Relaxed structures from a DFT study of an O vacancy holding one H in amorphous In-Ga-Zn oxide (In:Ga:Zn = 5:1:3)

They can include metastable forms and reference structures, such as a clean host or a free molecule. Learned potentials proposed many of the starting structures, and made any amorphous part.

A periodic cell (Ga8HIn40O95Zn24, charge +1), relaxed in r2SCAN:
168
Lattice="12.9704 0 0 0 12.9704 0 0 0 12.9704" pbc="T T T"
O 10.803 7.013 0.064
O 7.326 11.093 0.086
O 10.311 2.729 0.2
O 0.338 4.506 0.283
In 11.178 4.907 0.529
Zn 12.204 11.243 0.501
O 10.601 10.051 0.57
O 7.464 1.538 0.946
Zn 4.171 4.324 0.924
O 3.038 5.961 1.039
O 11.027 12.826 1.028
In 7.356 4.291 1.109
O 2.297 0.649 1.202
Zn 4.314 0.676 1.214
In 1.174 2.702 1.154
In 4.145 7.748 1.195
O 5.935 8.851 1.305
In 2.848 11.089 1.317
O 4.819 11.748 1.539
Zn 9.286 2.015 1.655
Zn 7.589 7.819 1.692
O 2.658 9.072 1.651
O 0.706 11.204 1.813
In 0.588 9.012 2.127
In 6.558 10.652 2.144
O 7.444 6.057 2.337
Ga 10.229 9.798 2.286
O 10.588 5.349 2.489
O 12.946 1.817 2.708
O 8.135 3.341 2.729
O 4.95 4.114 2.673
O 0.608 7.007 2.722
O 8.46 9.329 2.687
In 11.44 0.283 2.939
O 1.993 3.83 2.917
O 4.944 1.293 2.984
Zn 6.949 1.651 2.985
In 1.449 0.136 3.118
In 2.324 5.915 3.087
O 11.553 8.822 3.134
O 7.023 12.482 3.127
O 4.357 6.995 3.239
O 9.683 1.223 3.42
O 10.413 11.262 3.439
Zn 5.811 5.648 3.477
O 2.973 11.742 3.533
In 3.697 2.799 3.763
In 8.925 5.084 3.791
In 11.785 6.561 3.771
In 4.926 12.362 3.965
O 5.562 10.282 4.131
In 8.721 12.339 4.222
O 12.795 12.469 4.32
O 0.916 9.687 4.377
O 2.139 1.552 4.511
In 0.501 2.985 4.502
O 12.409 4.73 4.7
In 4.854 8.355 4.778
In 8.718 8.833 4.765
In 11.969 10.448 4.792
O 7.036 4.978 4.888
O 9.74 6.869 4.885
O 6.923 7.906 4.916
Zn 2.364 10.864 5.125
O 7.481 1.621 5.181
H 9.579 3.772 5.22
O 2.199 6.303 5.162
O 8.07 10.744 5.548
In 9.769 1.974 5.591
O 4.444 3.18 5.671
In 1.401 8.14 5.661
O 10.006 12.863 5.744
O 12.487 7.213 5.763
O 3.359 9.313 5.894
O 10.376 9.477 5.945
O 11.973 2.046 5.981
In 6.472 3.299 6.079
Zn 6.198 10.684 6.085
O 5.227 12.485 6.074
In 0.049 0.275 6.328
O 1.525 3.655 6.312
In 6.974 6.489 6.421
O 4.896 6.903 6.392
O 1.942 12.183 6.52
In 0.169 5.263 6.596
Zn 10.775 7.623 6.576
Zn 3.255 5.991 6.718
Zn 6.878 0.446 6.76
O 12.282 11.287 6.76
Ga 3.131 3.099 6.963
In 9.709 11.252 7.002
Zn 3.711 12.724 7.479
O 6.835 4.764 7.643
O 1.444 8.982 7.572
O 9.569 1.923 7.808
O 6.647 2.063 7.838
O 5.699 9.94 7.825
O 7.917 12.213 7.944
O 2.983 1.593 7.963
O 3.606 4.595 8.038
O 1.396 6.289 8.039
In 0.962 10.977 8.042
O 7.935 7.456 8.06
In 3.627 9.244 8.13
O 11.964 4.493 8.167
In 11.538 2.477 8.335
O 11.052 7.629 8.445
O 0.117 0.971 8.453
Zn 8.127 3.174 8.54
Zn 5.192 5.426 8.689
O 2.927 11.143 8.826
O 10.509 11.884 8.755
Zn 6.491 8.436 8.875
O 4.671 7.607 9.115
O 4.971 12.805 9.071
Ga 1.651 1.683 9.229
In 0.525 7.946 9.151
O 9.359 4.462 9.297
Zn 2.066 4.95 9.322
Zn 7.983 5.866 9.333
In 6.559 11.338 9.339
In 9.17 0.346 9.497
Zn 5.885 1.482 9.541
Zn 9.46 8.458 9.456
In 11.091 5.788 9.616
O 0.197 10.101 9.79
O 1.196 3.332 9.896
O 6.274 5.609 10.245
O 2.357 8.583 10.243
O 7.731 9.567 10.165
O 10.589 1.783 10.348
O 4.786 2.902 10.389
In 11.496 11.165 10.369
O 7.271 0.145 10.475
O 9.313 6.813 10.488
O 7.556 2.889 10.64
In 3.744 12.001 10.637
O 2.497 0.891 10.744
O 12.55 7.031 10.729
Ga 3.672 7.378 10.705
O 2.799 5.775 10.925
O 5.277 10.626 10.887
O 10.593 9.312 10.965
Ga 6.133 3.997 11.077
In 9.479 3.471 11.25
O 11.346 4.501 11.331
Zn 0.016 3.476 11.406
O 9.817 12.211 11.377
Zn 1.428 9.821 11.46
Ga 3.694 2.107 11.613
O 12.619 12.194 11.78
Ga 11.794 8.183 12
O 4.695 7.851 12.135
In 6.25 9.263 12.083
In 9.092 10.35 12.131
In 11.22 0.896 12.241
O 2.437 11.351 12.18
Zn 1.322 0.141 12.284
O 4.793 0.713 12.295
Ga 9.112 6.822 12.28
O 0.195 1.815 12.439
In 6.899 0.177 12.508
Zn 1.887 5.39 12.53
O 8.815 5.04 12.736
O 5.782 4.265 12.841
O 8.105 8.282 12.772
O 0.163 9.137 12.84
O 2.929 3.18 12.896

A periodic cell (Ga8HIn40O95Zn24, charge +1), relaxed in HSE06:
168
Lattice="12.9704 0 0 0 12.9704 0 0 0 12.9704" pbc="T T T"
O 10.809 7.008 0.049
O 7.339 11.102 0.094
O 10.333 2.748 0.185
O 0.343 4.509 0.258
In 11.185 4.912 0.516
Zn 12.189 11.261 0.512
O 10.572 10.097 0.596
Zn 4.176 4.332 0.942
O 7.508 1.468 0.95
O 11.057 12.873 1.027
In 1.176 2.717 1.139
In 7.415 4.361 1.134
O 3.048 5.978 1.055
O 2.292 0.689 1.212
Zn 4.307 0.687 1.21
In 4.139 7.771 1.187
O 5.927 8.881 1.308
In 2.843 11.102 1.33
O 4.804 11.761 1.546
Zn 9.303 2.013 1.635
O 2.646 9.087 1.614
Zn 7.583 7.856 1.698
O 0.716 11.204 1.808
In 0.584 9.013 2.122
In 6.546 10.675 2.135
Ga 10.227 9.797 2.304
O 7.454 6.089 2.358
O 10.594 5.344 2.478
O 12.954 1.832 2.7
O 8.141 3.35 2.721
O 4.899 4.151 2.712
O 8.465 9.338 2.715
O 0.63 7.025 2.76
In 11.456 0.297 2.939
Zn 6.956 1.628 2.931
O 1.986 3.845 2.905
O 4.946 1.304 2.984
In 1.454 0.171 3.115
In 2.338 5.921 3.109
O 11.568 8.831 3.12
O 7.028 12.473 3.143
O 4.359 7.029 3.228
O 9.699 1.219 3.416
O 10.434 11.277 3.429
Zn 5.811 5.665 3.48
O 2.97 11.78 3.526
In 3.687 2.802 3.753
In 8.931 5.097 3.809
In 11.791 6.556 3.765
In 4.925 12.376 3.958
O 5.562 10.297 4.112
In 8.742 12.332 4.203
O 12.81 12.481 4.31
O 0.896 9.685 4.393
O 2.133 1.58 4.506
In 0.48 2.998 4.484
O 12.403 4.74 4.704
O 9.762 6.88 4.827
In 4.852 8.382 4.753
In 8.698 8.813 4.777
In 11.962 10.46 4.783
O 7.026 4.994 4.9
O 6.906 7.907 4.975
Zn 2.328 10.892 5.096
O 7.509 1.61 5.189
H 9.573 3.763 5.218
O 2.22 6.316 5.184
O 8.091 10.751 5.526
In 9.783 1.96 5.578
O 4.446 3.135 5.659
In 1.397 8.139 5.654
O 10.003 12.855 5.738
O 12.495 7.206 5.778
O 3.351 9.358 5.837
O 10.368 9.491 5.916
O 11.975 2.024 5.955
In 6.481 3.259 6.021
Zn 6.224 10.71 6.05
O 5.232 12.501 6.054
In 0.043 0.262 6.332
O 1.487 3.652 6.285
O 4.822 7.009 6.414
In 6.838 6.468 6.471
O 1.929 12.177 6.533
In 0.165 5.268 6.598
Zn 10.77 7.634 6.551
O 12.303 11.276 6.748
Zn 6.891 0.443 6.767
Zn 3.241 6.04 6.815
Ga 3.082 3.054 6.894
In 9.699 11.251 6.987
Zn 3.718 12.73 7.471
O 6.824 4.67 7.594
O 1.511 8.936 7.592
O 9.598 1.915 7.795
O 6.648 2.056 7.843
O 5.749 9.989 7.792
O 2.957 1.58 7.939
O 3.561 4.514 8.004
In 3.706 9.293 7.995
In 0.976 10.924 8.02
O 7.929 12.212 7.951
O 1.417 6.264 8.054
O 7.817 7.396 8.073
O 11.943 4.502 8.153
In 11.548 2.49 8.313
O 0.105 0.998 8.435
O 10.86 7.601 8.413
Zn 8.158 3.154 8.506
Zn 5.231 4.79 8.766
O 2.938 11.104 8.81
O 10.493 11.83 8.753
Zn 6.445 8.439 8.887
O 4.967 12.795 9.081
Ga 1.645 1.677 9.221
O 4.611 7.818 9.169
In 0.681 7.928 9.235
O 9.323 4.464 9.307
Zn 2.079 4.923 9.342
In 6.567 11.339 9.342
Zn 7.934 5.865 9.353
In 9.201 0.323 9.498
Zn 9.404 8.462 9.479
Zn 5.928 1.447 9.553
In 11.038 5.812 9.576
O 0.209 10.103 9.774
O 1.187 3.316 9.894
O 6.222 5.491 10.215
O 7.711 9.57 10.173
O 10.599 1.776 10.339
O 4.836 2.917 10.383
In 11.505 11.144 10.36
O 7.301 0.129 10.471
O 9.261 6.81 10.503
O 2.278 8.539 10.47
In 3.73 11.966 10.609
O 2.521 0.894 10.727
O 7.597 2.845 10.704
O 12.487 7.059 10.66
Ga 3.69 7.401 10.721
O 2.826 5.778 10.914
O 5.32 10.7 10.944
O 10.576 9.325 10.985
In 9.508 3.471 11.24
Ga 6.206 3.945 11.176
O 11.34 4.529 11.308
Zn -0.001 3.483 11.399
O 9.842 12.21 11.368
Zn 1.386 9.864 11.541
Ga 3.71 2.115 11.595
O 12.621 12.183 11.771
Ga 11.78 8.181 11.977
O 4.745 7.831 12.149
In 6.259 9.276 12.084
In 9.1 10.375 12.147
In 11.235 0.897 12.225
O 2.449 11.389 12.191
Zn 1.325 0.156 12.271
O 4.831 0.772 12.31
Ga 9.114 6.837 12.288
O 0.199 1.82 12.431
In 6.904 0.168 12.492
Zn 1.927 5.391 12.534
O 8.818 5.052 12.728
O 8.105 8.291 12.784
O 2.946 3.193 12.877
O 5.821 4.235 12.911
O 0.109 9.135 12.869

A periodic cell (Ga8HIn40O95Zn24, charge -1), relaxed in r2SCAN:
168
Lattice="12.9704 0 0 0 12.9704 0 0 0 12.9704" pbc="T T T"
O 0.348 4.521 0.147
O 10.379 2.731 0.183
O 5.822 3.911 0.207
In 11.192 4.96 0.436
Zn 12.229 11.172 0.399
O 10.545 10.049 0.469
O 11.117 12.754 0.926
Zn 4.173 4.354 0.996
O 3.048 5.984 0.987
O 2.315 0.74 1.125
O 7.53 1.363 1.122
In 1.131 2.727 1.1
Zn 4.378 0.816 1.177
In 7.471 4.572 1.249
In 4.234 7.727 1.184
O 5.87 9.092 1.223
In 2.917 11.124 1.248
O 2.698 9.1 1.44
O 4.811 11.902 1.51
Zn 9.263 2.092 1.601
Zn 7.484 7.961 1.608
O 0.77 11.229 1.71
O 6.633 6.327 1.895
In 6.581 10.864 1.988
In 0.685 9.009 2.061
Ga 10.23 9.73 2.184
O 10.703 5.359 2.408
O 12.865 1.78 2.627
O 8.493 9.252 2.661
O 8.2 3.455 2.761
O 0.776 7.04 2.804
In 11.402 0.224 2.852
O 1.764 3.782 2.904
O 4.35 4.453 2.939
In 1.392 0.141 2.983
O 4.934 1.435 2.969
O 11.614 8.795 2.986
Zn 7.021 1.69 3.063
In 2.46 5.812 3.115
O 6.999 12.527 3.181
O 9.639 1.147 3.307
O 4.235 7.187 3.261
O 10.426 11.202 3.331
O 2.969 11.815 3.436
Zn 5.697 5.759 3.524
In 11.855 6.655 3.677
In 3.555 2.763 3.846
In 4.909 12.45 3.918
O 5.596 10.397 4.036
In 9.754 4.494 4.147
In 8.753 12.272 4.146
O 12.783 12.417 4.238
O 0.916 9.684 4.273
In 0.376 2.962 4.443
O 2.013 1.491 4.492
O 12.198 4.714 4.695
In 4.841 8.551 4.678
In 8.715 8.681 4.722
In 11.963 10.406 4.712
O 9.872 6.8 4.821
O 6.708 5.129 4.971
O 6.84 7.971 5.022
Zn 2.275 10.969 4.991
O 7.46 1.675 5.128
O 2.197 6.193 5.234
O 8.129 10.673 5.443
In 9.8 1.971 5.49
In 1.489 8.125 5.526
O 10.053 12.825 5.647
O 4.421 3.01 5.729
O 12.557 7.242 5.709
O 3.298 9.49 5.713
O 10.398 9.429 5.843
O 12.031 1.993 5.949
Zn 6.279 10.754 5.986
O 5.24 12.529 6.024
In 6.472 3.41 6.12
O 1.433 3.618 6.25
In 0.068 0.209 6.26
H 8.451 3.944 6.531
In 0.15 5.286 6.54
In 6.614 6.555 6.542
O 4.607 7.339 6.535
Zn 10.787 7.555 6.487
O 1.966 12.191 6.479
Zn 6.892 0.531 6.68
O 12.364 11.196 6.686
Ga 3.037 3.071 6.926
Zn 3.228 6.049 6.88
In 9.698 11.204 6.897
Zn 3.733 12.721 7.401
O 1.587 8.843 7.532
O 9.757 1.787 7.741
O 5.807 9.976 7.713
O 6.399 4.893 7.78
In 3.801 9.157 7.847
O 7.926 12.227 7.796
O 2.948 1.567 7.942
O 6.796 2.108 7.867
In 1.065 10.856 7.936
Zn 8.466 3.284 8.008
O 3.466 4.519 8.056
O 11.807 4.511 8.05
O 1.325 6.217 8.075
O 7.818 7.4 8.089
In 11.679 2.454 8.291
O 0.124 0.849 8.428
O 10.901 7.583 8.351
O 3.021 11.026 8.713
O 10.489 11.793 8.658
Zn 6.496 8.491 8.942
O 4.964 12.842 9.01
Zn 5.026 4.743 9.137
Ga 1.625 1.605 9.203
O 4.698 7.808 9.232
In 0.616 7.912 9.178
In 6.586 11.373 9.23
Zn 1.948 4.888 9.338
Zn 7.752 5.796 9.331
In 9.236 0.358 9.359
O 9.145 4.377 9.4
Zn 9.393 8.443 9.37
Zn 5.947 1.485 9.458
In 10.953 5.787 9.539
O 1 3.258 9.749
O 0.255 10.071 9.706
O 7.789 9.651 10.091
O 7.329 0.139 10.319
O 10.654 1.797 10.297
In 11.547 11.153 10.252
O 4.888 2.938 10.38
O 9.198 6.802 10.422
O 6.249 5.378 10.516
O 2.227 8.419 10.485
In 3.737 11.96 10.51
O 12.437 7.038 10.638
O 2.535 0.909 10.711
Ga 3.701 7.369 10.723
O 2.927 5.67 10.83
O 5.3 10.649 10.777
O 10.583 9.339 10.866
O 7.584 2.555 11.338
In 9.475 3.403 11.26
O 11.291 4.524 11.255
O 9.877 12.255 11.262
Zn 12.913 3.467 11.356
Ga 6.26 3.811 11.419
Zn 1.432 9.835 11.493
Ga 3.718 2.132 11.583
O 12.676 12.163 11.678
Ga 11.749 8.22 11.917
In 6.217 9.35 12.045
In 9.071 10.423 12.006
O 4.772 7.817 12.13
O 2.479 11.382 12.107
In 11.248 0.862 12.17
Ga 9.072 6.881 12.215
Zn 1.348 0.148 12.253
In 7.045 0.498 12.344
O 4.876 0.841 12.27
O 0.207 1.81 12.373
Zn 2.002 5.31 12.462
O 8.834 5.109 12.744
O 8.07 8.351 12.695
O 2.926 3.254 12.82
O 0.097 9.176 12.809
O 7.344 11.236 12.932
O 10.769 7.062 12.967

A periodic cell (Ga8HIn40O95Zn24, charge -1), relaxed in HSE06:
168
Lattice="12.9704 0 0 0 12.9704 0 0 0 12.9704" pbc="T T T"
O 0.346 4.511 0.146
O 10.378 2.717 0.158
O 5.843 3.951 0.218
In 11.194 4.953 0.42
Zn 12.217 11.178 0.4
O 10.528 10.072 0.485
O 11.141 12.782 0.924
Zn 4.18 4.363 0.996
O 3.061 6.005 0.996
O 2.3 0.739 1.142
O 7.532 1.3 1.12
In 1.127 2.726 1.1
Zn 4.363 0.809 1.193
In 7.499 4.586 1.249
In 4.21 7.769 1.181
O 5.876 9.095 1.218
In 2.881 11.14 1.251
O 2.677 9.122 1.439
O 4.775 11.89 1.514
Zn 9.255 2.058 1.568
Zn 7.491 7.979 1.608
O 0.76 11.22 1.718
O 6.711 6.321 1.941
In 6.545 10.876 1.968
In 0.674 9.01 2.068
Ga 10.243 9.722 2.195
O 10.759 5.334 2.403
O 12.874 1.791 2.636
O 8.219 3.435 2.723
O 8.52 9.241 2.681
In 11.416 0.235 2.847
O 0.783 7.048 2.815
O 1.77 3.786 2.898
O 4.337 4.455 2.941
In 1.399 0.163 3.001
O 4.924 1.421 2.988
O 11.63 8.789 2.977
Zn 7.027 1.671 3.057
In 2.465 5.817 3.111
O 4.25 7.208 3.242
O 6.993 12.493 3.188
O 9.639 1.115 3.287
O 10.452 11.202 3.33
O 2.96 11.834 3.448
Zn 5.694 5.759 3.508
In 11.864 6.659 3.684
In 3.561 2.768 3.847
In 4.906 12.438 3.925
O 5.575 10.387 4.038
In 9.829 4.431 4.101
In 8.765 12.244 4.112
O 12.788 12.438 4.235
O 0.895 9.682 4.3
In 0.386 2.975 4.443
O 2.012 1.514 4.495
O 12.218 4.718 4.703
In 4.852 8.536 4.685
In 8.727 8.675 4.724
In 11.966 10.437 4.725
O 9.899 6.826 4.797
O 6.654 5.144 4.992
Zn 2.279 10.954 4.989
O 7.451 1.68 5.119
O 6.854 8.003 5.08
O 2.231 6.224 5.212
O 8.136 10.675 5.434
In 9.776 1.96 5.475
In 1.482 8.12 5.53
O 10.011 12.829 5.635
O 4.418 3.014 5.723
O 12.572 7.218 5.724
O 3.296 9.467 5.704
O 10.405 9.459 5.843
O 12.038 1.979 5.941
Zn 6.287 10.747 5.98
O 5.242 12.526 6.015
In 6.471 3.411 6.103
O 1.445 3.645 6.237
In 0.106 0.226 6.258
H 8.437 3.911 6.497
O 4.62 7.346 6.548
Zn 10.8 7.575 6.473
O 1.973 12.183 6.484
In 0.143 5.276 6.56
In 6.613 6.552 6.554
Zn 6.89 0.534 6.675
O 12.382 11.234 6.684
Ga 3.039 3.081 6.92
Zn 3.236 6.051 6.864
In 9.672 11.223 6.886
Zn 3.736 12.732 7.394
O 1.59 8.839 7.531
O 9.739 1.771 7.734
O 5.795 9.997 7.719
O 6.432 4.877 7.774
In 3.803 9.167 7.826
O 7.91 12.22 7.808
O 2.941 1.579 7.933
O 6.769 2.108 7.855
In 1.06 10.841 7.925
Zn 8.444 3.274 8.006
O 3.484 4.525 8.044
O 11.828 4.483 8.069
O 1.327 6.218 8.073
O 7.779 7.395 8.117
In 11.648 2.434 8.251
O 10.83 7.539 8.334
O 0.132 0.9 8.419
O 3.004 11.01 8.711
O 10.461 11.758 8.658
Zn 6.469 8.506 8.94
O 4.946 12.831 9.021
Zn 5.058 4.7 9.117
Ga 1.636 1.63 9.208
O 4.664 7.848 9.239
In 0.664 7.909 9.195
In 6.573 11.38 9.244
Zn 1.986 4.905 9.342
Zn 7.756 5.785 9.341
In 9.236 0.337 9.36
Zn 5.933 1.475 9.447
O 9.152 4.361 9.393
Zn 9.364 8.415 9.381
In 10.948 5.779 9.528
O 0.238 10.069 9.685
O 1.076 3.276 9.803
O 7.753 9.65 10.119
In 11.529 11.13 10.245
O 7.33 0.148 10.318
O 10.639 1.776 10.288
O 4.894 2.928 10.396
O 9.201 6.778 10.435
O 6.25 5.357 10.513
O 2.214 8.433 10.523
In 3.712 11.931 10.493
O 12.425 7.053 10.599
O 2.545 0.904 10.708
Ga 3.697 7.395 10.736
O 2.912 5.709 10.85
O 5.301 10.68 10.802
O 10.565 9.335 10.876
In 9.486 3.394 11.247
O 11.293 4.519 11.245
O 9.875 12.238 11.257
O 7.596 2.566 11.365
Zn 12.918 3.461 11.354
Ga 6.263 3.805 11.432
Zn 1.4 9.852 11.505
Ga 3.716 2.127 11.591
O 12.66 12.15 11.66
Ga 11.748 8.211 11.899
In 6.229 9.36 12.04
In 9.07 10.425 12.021
O 4.769 7.848 12.138
O 2.469 11.392 12.105
Zn 1.334 0.15 12.235
In 11.248 0.853 12.155
Ga 9.082 6.879 12.221
In 7.032 0.505 12.332
O 4.889 0.873 12.302
O 0.201 1.803 12.378
Zn 2.004 5.322 12.485
O 8.074 8.342 12.695
O 2.934 3.246 12.836
O 8.861 5.109 12.757
O 0.076 9.169 12.81
O 7.34 11.227 12.931
O 10.784 7.052 12.955

A periodic cell (Ga8HIn40O95Zn24, charge +1), relaxed in r2SCAN:
168
Lattice="12.9704 0 0 0 12.9704 0 0 0 12.9704" pbc="T T T"
O 10.016 2.462 0.079
O 10.863 7.092 0.158
O 7.432 11.01 0.234
O 0.359 4.546 0.339
Zn 12.354 11.147 0.514
In 11.238 5.031 0.568
O 10.677 10.003 0.649
O 7.022 1.319 0.907
Zn 4.255 4.163 0.938
In 7.354 4.585 0.918
O 3.161 5.826 1.093
O 11.324 12.731 1.086
Zn 4.087 0.57 1.174
O 2.105 0.731 1.208
In 1.072 2.698 1.18
In 4.384 7.527 1.256
O 5.909 8.924 1.292
In 2.966 10.801 1.296
O 4.829 11.707 1.317
Zn 8.836 1.779 1.416
Zn 7.592 7.895 1.709
O 2.75 8.802 1.712
O 6.633 6.285 1.827
O 0.865 11.048 1.847
In 0.652 8.915 2.21
In 6.493 10.634 2.217
O 8.001 3.384 2.415
Ga 10.255 9.795 2.36
Zn 6.332 2.071 2.604
O 10.481 5.355 2.556
O 12.792 1.944 2.74
O 5.025 3.791 2.69
O 0.499 6.888 2.668
O 8.496 9.249 2.779
In 11.327 0.397 2.974
O 4.567 1.151 2.98
O 1.946 3.814 2.984
In 2.288 5.928 3.046
In 1.416 12.941 3.047
O 9.443 1.175 3.173
O 11.551 8.794 3.244
O 6.869 12.405 3.179
Zn 5.829 5.454 3.436
O 4.368 6.831 3.392
O 10.362 11.255 3.518
O 3.017 11.647 3.501
In 11.71 6.578 3.845
In 3.517 2.703 3.855
In 9.24 4.25 3.903
In 4.921 12.341 4.066
In 8.638 12.407 4.142
O 5.462 10.195 4.186
O 12.752 12.476 4.244
H 7.803 1.996 4.418
In 0.403 3.047 4.484
O 0.961 9.58 4.45
O 1.909 1.423 4.6
O 6.883 1.872 4.702
O 7.259 4.987 4.693
O 12.188 4.713 4.808
In 12.045 10.49 4.832
In 4.944 8.186 4.904
In 8.797 9.017 4.883
O 2.149 6.243 5.127
Zn 2.505 10.678 5.098
O 9.557 7.012 5.316
O 6.961 8.276 5.416
O 8.098 10.91 5.602
O 9.823 0.146 5.668
In 10.029 2.21 5.731
O 4.314 3.435 5.65
O 12.454 7.206 5.786
In 1.413 8.047 5.829
O 12.116 2.044 6.037
In 6.386 3.482 6.045
O 3.412 9.096 6.001
O 10.466 9.644 6.062
Zn 6.239 10.537 6.097
O 5.246 12.434 6.132
In 0.428 0.387 6.176
Zn 3.543 5.628 6.206
O 1.51 3.695 6.273
In 7.593 6.479 6.266
O 5.221 6.507 6.374
O 2.112 12.05 6.477
In 0.097 5.24 6.676
Zn 10.806 7.747 6.694
O 12.35 11.523 6.713
Zn 6.708 0.369 6.997
In 9.792 11.502 6.965
Ga 3.076 3.16 7.056
O 7.194 4.797 7.49
Zn 3.739 12.686 7.53
O 1.388 9.095 7.612
O 6.637 2.13 7.691
O 9.634 1.994 7.832
O 2.953 1.583 7.909
O 5.659 10.029 7.92
O 3.613 4.696 7.983
O 7.958 12.272 8.048
O 1.208 6.344 8.095
In 0.918 11.1 8.072
O 11.952 4.406 8.246
O 8.069 7.524 8.163
In 3.544 9.306 8.231
Zn 5.261 5.797 8.324
O 0.221 0.899 8.423
Zn 8.201 3.26 8.441
In 11.621 2.368 8.454
O 11.182 7.655 8.537
Zn 6.531 8.475 8.79
O 10.56 11.986 8.777
O 2.89 11.229 8.929
O 4.677 7.695 9.085
O 5.022 12.871 9.07
Ga 1.664 1.707 9.235
In 0.433 8.002 9.17
Zn 2.106 5.064 9.275
O 9.41 4.509 9.38
Zn 8.014 5.889 9.386
In 6.573 11.377 9.428
Zn 9.492 8.441 9.461
In 9.164 0.351 9.611
Zn 6.011 1.545 9.575
In 11.15 5.764 9.694
O 0.19 10.126 9.803
O 1.251 3.383 9.883
O 6.201 5.635 10.022
O 2.395 8.606 10.215
O 10.637 1.752 10.348
O 4.701 2.884 10.297
O 7.589 9.58 10.257
O 7.49 2.974 10.443
In 11.488 11.174 10.384
O 9.373 6.836 10.528
O 7.276 0.192 10.572
Ga 3.709 7.384 10.7
In 3.728 12.12 10.696
O 2.415 0.921 10.75
O 12.58 7.032 10.815
Ga 6.015 4.053 10.888
O 2.843 5.787 10.928
O 10.589 9.319 10.995
In 9.454 3.425 11.235
O 5.437 11.049 11.251
Zn 0.042 3.493 11.395
O 11.349 4.465 11.437
Zn 1.46 9.855 11.425
O 9.845 12.181 11.425
Ga 3.611 2.181 11.566
O 12.649 12.168 11.776
Ga 11.847 8.223 12.042
O 4.732 7.889 12.123
In 6.278 9.307 12.098
In 9.158 10.347 12.248
O 2.447 11.343 12.224
Zn 1.287 0.15 12.321
O 4.564 0.725 12.261
In 11.203 0.831 12.3
Ga 9.203 6.909 12.306
O 0.132 1.851 12.427
Zn 2.003 5.286 12.545
In 6.521 12.811 12.524
O 5.764 4.205 12.693
O 8.969 5.111 12.742
O 8.16 8.312 12.814
O 2.861 3.23 12.878
O 0.222 9.178 12.857
